Relaxed structures: Y2Fe2In

Superlattices of Y2Fe2In and Y2Cr2In were built with (100) interfaces. Each has n planes of Fe and then n of Cr, and n was varied. Indices refer to the conventional cell of the ordered crystal (Cmmm). Each stands free: its atoms and lattice relaxed, so the two kinds of layer share one in-plane lattice. The two pure crystals are given unstrained, in the same structure.

Y2Fe2In (Cmmm), relaxed in HSE06:
{"group": "Cmmm", "cell": {"a": 3.668, "b": 13.794, "c": 4.084}, "sites": [["Fe", "4j", 0, 0.2867, 0.5], ["In", "2c", 0, 0.5, 0.5], ["Y", "4i", 0, 0.1394, 0]]}

Y2CrFeIn (Pmmm), 1 + 1 superlattice, relaxed in PBEsol:
{"group": "Pmmm", "cell": {"a": 3.455, "b": 4.388, "c": 13.51}, "sites": [["Cr", "2r", 0, 0.5, 0.2933], ["Fe", "2t", 0.5, 0.5, 0.2041], ["In", "1f", 0.5, 0.5, 0], ["In", "1g", 0, 0.5, 0.5], ["Y", "2q", 0, 0, 0.1351], ["Y", "2s", 0.5, 0, 0.3615]]}

Y2CrFeIn (Pmmm), 1 + 1 superlattice, relaxed in HSE06:
{"group": "Pmmm", "cell": {"a": 3.442, "b": 4.475, "c": 13.644}, "sites": [["Cr", "2r", 0, 0.5, 0.295], ["Fe", "2t", 0.5, 0.5, 0.2083], ["In", "1f", 0.5, 0.5, 0], ["In", "1g", 0, 0.5, 0.5], ["Y", "2q", 0, 0, 0.1366], ["Y", "2s", 0.5, 0, 0.3593]]}

Y2CrFeIn (Pmma), 2 + 2 superlattice, relaxed in PBEsol:
{"group": "Pmma", "cell": {"a": 13.568, "b": 4.314, "c": 6.995}, "sites": [["Cr", "4j", 0.0459, 0.5, 0.8804], ["Fe", "4j", 0.042, 0.5, 0.3702], ["In", "2f", 0.25, 0.5, 0.3831], ["In", "2f", 0.25, 0.5, 0.87], ["Y", "4i", 0.1131, 0, 0.6204], ["Y", "4i", 0.1141, 0, 0.1322]]}

Y2CrFeIn (Pmma), 2 + 2 superlattice, relaxed in HSE06:
{"group": "Pmma", "cell": {"a": 13.805, "b": 4.416, "c": 6.904}, "sites": [["Cr", "4j", 0.0501, 0.5, 0.8907], ["Fe", "4j", 0.0365, 0.5, 0.3617], ["In", "2f", 0.25, 0.5, 0.3818], ["In", "2f", 0.25, 0.5, 0.8827], ["Y", "4i", 0.1111, 0, 0.1403], ["Y", "4i", 0.1121, 0, 0.6244]]}

Y2Cr2In (Cmmm), relaxed in PBEsol:
{"group": "Cmmm", "cell": {"a": 3.39, "b": 13.822, "c": 4.455}, "sites": [["Cr", "4j", 0, 0.2991, 0.5], ["In", "2c", 0, 0.5, 0.5], ["Y", "4i", 0, 0.1383, 0]]}

Y2Cr2In (Cmmm), relaxed in HSE06:
{"group": "Cmmm", "cell": {"a": 3.38, "b": 13.841, "c": 4.61}, "sites": [["Cr", "4j", 0, 0.299, 0.5], ["In", "2c", 0, 0.5, 0.5], ["Y", "4i", 0, 0.1397, 0]]}
